Relaxed structures from a DFT study of a free-standing (110) film of 5 cation layers cut from polar orthorhombic (Pmn21) HfO2; indexed on a 3.4 × 5.1 × 3.8 Å cell, with 2 × (O replaced by NH) on each face per 47 Å² cell

They can include metastable forms, forms that only their symmetry keeps from distorting, and reference structures, such as a clean host or a free molecule. Many lattices were held, and may come from another functional. Learned potentials proposed many of the starting structures, and made any amorphous part.

A film (4 H, 20 Hf, 4 N and 36 O atoms), relaxed in r2SCAN+rVV10:
64
Lattice="7.2299 0 0 3.2622 6.4521 0 0 0 29.4" pbc="T T F"
H 8.775 4.883 7.009
H 8.825 3.285 7.054
N 8.775 4.1 7.665
O 5.538 3.049 8.131
O 7.212 0.141 8.349
O 3.665 0.582 8.253
Hf 5.475 1.219 8.888
Hf 6.957 4.202 9.096
Hf 1.848 0.879 9.168
Hf 3.248 4.61 9.22
N 5.247 5.32 9.61
O 7.535 2.325 9.662
O 8.577 5.451 9.847
O 3.034 2.62 9.867
O 5.329 1.636 10.849
O 3.32 4.912 11.217
O 1.616 0.906 11.293
O 6.884 4.144 11.315
Hf 7.164 2.085 11.818
Hf 5.235 5.293 11.808
Hf 3.468 2.077 11.854
Hf 8.673 5.251 11.952
O 3.77 0.061 12.371
O 1.782 3.224 12.446
O 4.754 3.406 12.727
O 6.565 0.34 12.795
O 6.971 2.674 13.82
O 4.947 5.925 13.778
O 8.422 5.132 14.132
O 3.22 1.904 14.151
Hf 5.089 3.002 14.731
Hf 1.558 3.08 14.67
Hf 6.778 6.31 14.676
Hf 10.32 6.289 14.731
O 3.405 4.266 15.234
O 5.38 1.013 15.294
O 1.05 1.255 15.614
O 6.218 4.484 15.591
O 8.521 3.764 16.605
O 3.346 0.316 16.677
O 4.842 2.889 16.964
O 10.044 6.133 17.02
Hf 3.191 4.101 17.446
Hf 5.115 0.863 17.549
Hf 1.445 0.734 17.601
Hf 6.696 4.025 17.577
O 6.991 1.983 18.103
O 4.986 5.202 18.094
O 2.646 2.274 18.183
O 7.929 5.459 18.55
O 4.822 1.499 19.54
O 3.056 4.278 19.548
O 6.32 3.799 19.735
N 1.416 0.74 19.795
Hf 6.911 1.771 20.232
Hf 2.951 2.207 20.181
Hf 4.904 5.16 20.306
Hf 8.233 5.137 20.512
O 6.358 0.012 21.146
O 8.412 3.103 21.053
O 6.572 5.901 21.273
N 4.169 3.496 21.735
H 4.874 3.084 22.346
H 3.472 3.852 22.391

A film (4 H, 20 Hf, 4 N and 36 O atoms), relaxed in r2SCAN+rVV10:
64
Lattice="7.2299 0 0 3.2622 6.4521 0 0 0 29.3" pbc="T T F"
H 3.574 0.053 7.043
H 3.523 1.651 6.999
N 3.526 0.868 7.655
O 3.557 6.264 8.118
O 8.911 3.794 8.246
O 5.226 3.357 8.337
Hf 3.491 4.436 8.877
Hf 1.71 0.965 9.086
Hf 5.228 1.373 9.209
Hf 7.091 4.096 9.158
N 7.228 2.082 9.597
O 5.547 5.539 9.655
O 3.332 2.215 9.842
O 8.275 5.836 9.85
O 3.34 4.855 10.837
O 5.305 1.667 11.209
O 1.636 0.909 11.301
O 6.864 4.12 11.285
Hf 7.219 2.054 11.792
Hf 5.176 5.302 11.814
Hf 8.713 5.292 11.842
Hf 3.428 2.012 11.943
O 1.786 3.271 12.368
O 7.026 6.442 12.429
O 6.742 0.165 12.717
O 4.579 3.556 12.779
O 6.929 2.662 13.768
O 4.989 5.912 13.81
O 3.182 1.894 14.147
O 8.46 5.121 14.107
Hf 5.072 3.023 14.72
Hf 8.754 3.089 14.654
Hf 10.331 6.244 14.722
Hf 6.814 6.283 14.657
O 5.379 1.005 15.232
O 3.403 4.252 15.261
O 0.996 1.27 15.595
O 6.285 4.445 15.585
O 3.323 0.355 16.648
O 8.55 3.701 16.616
O 4.819 2.877 16.938
O 10.048 6.116 17
Hf 5.126 0.863 17.504
Hf 3.169 4.064 17.483
Hf 1.431 0.744 17.572
Hf 6.707 4.004 17.564
O 6.982 2.006 18.08
O 5.008 5.171 18.067
O 2.64 2.235 18.325
O 7.913 5.461 18.489
O 4.867 1.526 19.463
O 2.981 4.487 19.513
N 1.25 0.646 19.742
O 6.398 3.85 19.811
Hf 6.867 1.761 20.241
Hf 4.843 5.115 20.222
Hf 2.958 1.82 20.294
Hf 8.295 5.091 20.431
O 8.485 3.019 21.02
O 6.576 6.229 20.998
O 6.222 0.067 21.221
N 4.138 3.412 21.657
H 4.838 3.039 22.301
H 3.405 3.752 22.282

A film (4 H, 20 Hf, 4 N and 36 O atoms), relaxed in r2SCAN+rVV10:
64
Lattice="7.2299 0 0 3.2622 6.4521 0 0 0 29.2" pbc="T T F"
H 3.611 0.087 6.992
H 3.621 1.688 7.013
N 3.595 0.879 7.637
O 8.905 3.961 8.073
O 5.248 3.273 8.273
O 10.476 6.425 8.296
Hf 3.485 4.378 8.864
Hf 5.55 1.212 8.997
Hf 1.759 1.015 9.072
Hf 7.101 4.15 9.053
N 7.369 2.207 9.548
O 5.447 5.508 9.485
O 3.16 2.397 9.784
O 8.21 5.83 9.826
O 3.324 4.888 10.804
O 5.325 1.681 10.966
O 1.633 0.895 11.223
O 6.834 4.157 11.217
Hf 7.2 2.088 11.715
Hf 5.17 5.306 11.735
Hf 3.453 2.037 11.809
Hf 8.689 5.299 11.787
O 3.767 0.034 12.349
O 1.78 3.272 12.299
O 6.694 0.225 12.646
O 4.609 3.523 12.673
O 6.925 2.69 13.697
O 4.97 5.904 13.706
O 8.442 5.137 14.029
O 3.185 1.911 14.058
Hf 5.064 3.034 14.638
Hf 8.761 3.096 14.56
Hf 6.795 6.308 14.57
Hf 10.315 6.262 14.637
O 5.373 1.021 15.156
O 3.392 4.267 15.162
O 1.004 1.269 15.496
O 6.258 4.475 15.505
O 8.539 3.711 16.523
O 3.316 0.377 16.564
O 4.806 2.892 16.851
O 10.041 6.13 16.908
Hf 5.119 0.878 17.416
Hf 3.157 4.079 17.393
Hf 1.424 0.759 17.483
Hf 6.698 4.021 17.472
O 6.973 2.019 17.986
O 4.999 5.187 17.98
O 2.626 2.254 18.239
O 7.908 5.475 18.397
O 4.857 1.543 19.373
O 2.972 4.504 19.421
N 1.241 0.66 19.653
O 6.392 3.865 19.719
Hf 6.859 1.776 20.15
Hf 4.836 5.129 20.13
Hf 2.949 1.835 20.205
Hf 8.287 5.105 20.339
O 8.477 3.034 20.93
O 6.568 6.243 20.905
O 6.212 0.083 21.13
N 4.13 3.427 21.565
H 4.831 3.053 22.208
H 3.398 3.767 22.191

A film (4 H, 20 Hf, 4 N and 36 O atoms), relaxed in r2SCAN+rVV10:
64
Lattice="7.2299 0 0 3.2622 6.4521 0 0 0 29.2" pbc="T T F"
H 8.855 3.324 6.988
H 8.864 4.925 7.004
N 8.838 4.118 7.631
O 3.654 0.754 8.066
O 7.228 0.063 8.266
O 5.225 3.215 8.291
Hf 5.465 1.167 8.858
Hf 1.851 0.939 9.047
Hf 3.562 4.455 8.992
Hf 7.001 4.257 9.067
O 7.427 2.298 9.478
N 5.381 5.449 9.544
O 2.962 2.62 9.825
O 8.399 5.638 9.775
O 5.307 1.671 10.801
O 3.334 4.931 10.958
O 1.581 0.947 11.212
O 6.875 4.138 11.219
Hf 7.149 2.096 11.727
Hf 5.211 5.331 11.715
Hf 3.437 2.087 11.783
Hf 8.695 5.282 11.805
O 3.758 0.064 12.291
O 1.78 3.275 12.349
O 4.697 3.469 12.636
O 6.595 0.311 12.677
O 6.942 2.692 13.695
O 4.944 5.934 13.703
O 3.194 1.925 14.045
O 8.42 5.156 14.038
Hf 5.063 3.041 14.631
Hf 8.767 3.108 14.564
Hf 6.778 6.331 14.565
Hf 10.305 6.289 14.641
O 3.387 4.279 15.144
O 5.366 1.043 15.174
O 1.005 1.29 15.505
O 6.248 4.485 15.496
O 8.535 3.734 16.53
O 3.309 0.384 16.558
O 4.799 2.912 16.855
O 10.036 6.146 16.905
Hf 5.11 0.895 17.418
Hf 3.153 4.096 17.395
Hf 1.417 0.774 17.488
Hf 6.691 4.039 17.469
O 6.966 2.036 17.988
O 4.993 5.205 17.982
O 2.627 2.264 18.238
O 7.898 5.496 18.401
O 4.852 1.561 19.379
O 2.965 4.517 19.421
N 1.235 0.677 19.657
O 6.385 3.883 19.721
Hf 4.829 5.146 20.133
Hf 6.852 1.794 20.152
Hf 2.944 1.851 20.208
Hf 8.279 5.123 20.342
O 8.47 3.052 20.932
O 6.56 6.259 20.911
O 6.207 0.097 21.132
N 4.123 3.444 21.569
H 4.824 3.071 22.212
H 3.391 3.785 22.196

A film (4 H, 20 Hf, 4 N and 36 O atoms), relaxed in r2SCAN+rVV10:
64
Lattice="7.2299 0 0 3.2622 6.4521 0 0 0 29.4" pbc="T T F"
H 3.573 0.054 7.037
H 3.521 1.651 6.995
N 3.523 0.867 7.649
O 3.553 6.264 8.113
O 8.906 3.796 8.237
O 5.223 3.357 8.332
Hf 3.487 4.435 8.871
Hf 1.707 0.965 9.08
Hf 5.225 1.375 9.204
Hf 7.088 4.096 9.152
N 7.226 2.083 9.592
O 5.545 5.54 9.648
O 3.327 2.216 9.834
O 8.275 5.836 9.847
O 3.34 4.851 10.833
O 5.3 1.675 11.201
O 1.633 0.909 11.295
O 6.86 4.122 11.279
Hf 7.216 2.055 11.787
Hf 5.173 5.303 11.806
Hf 8.711 5.292 11.834
Hf 3.423 2.017 11.938
O 1.781 3.274 12.358
O 7.024 6.443 12.423
O 6.734 0.17 12.708
O 4.581 3.555 12.778
O 6.932 2.67 13.766
O 4.981 5.91 13.804
O 3.17 1.898 14.133
O 8.461 5.118 14.111
Hf 6.811 6.287 14.641
Hf 5.077 3.028 14.715
Hf 8.75 3.089 14.66
Hf 10.323 6.242 14.717
O 5.373 1.013 15.203
O 3.4 4.243 15.26
O 0.987 1.264 15.594
O 6.284 4.458 15.593
O 3.312 0.417 16.608
O 8.549 3.654 16.645
O 4.836 2.867 16.956
O 10.028 6.118 16.956
Hf 5.126 0.838 17.502
Hf 3.172 4.065 17.458
Hf 1.464 0.769 17.55
Hf 6.664 3.994 17.586
O 7.004 1.99 18.105
O 4.981 5.203 18.08
O 2.712 2.222 18.409
O 7.789 5.486 18.462
O 2.855 4.698 19.371
O 4.961 1.342 19.504
O 1.228 0.652 19.678
O 6.349 3.856 19.801
Hf 6.868 1.797 20.246
Hf 4.701 5.052 20.334
Hf 3.075 1.885 20.4
Hf 8.298 5.077 20.391
O 8.485 3.018 20.934
N 6.463 6.263 21.221
O 4.14 3.328 21.261
N 9.748 6.392 21.386
H 6.612 6.291 22.234
H 6.42 0 22.405
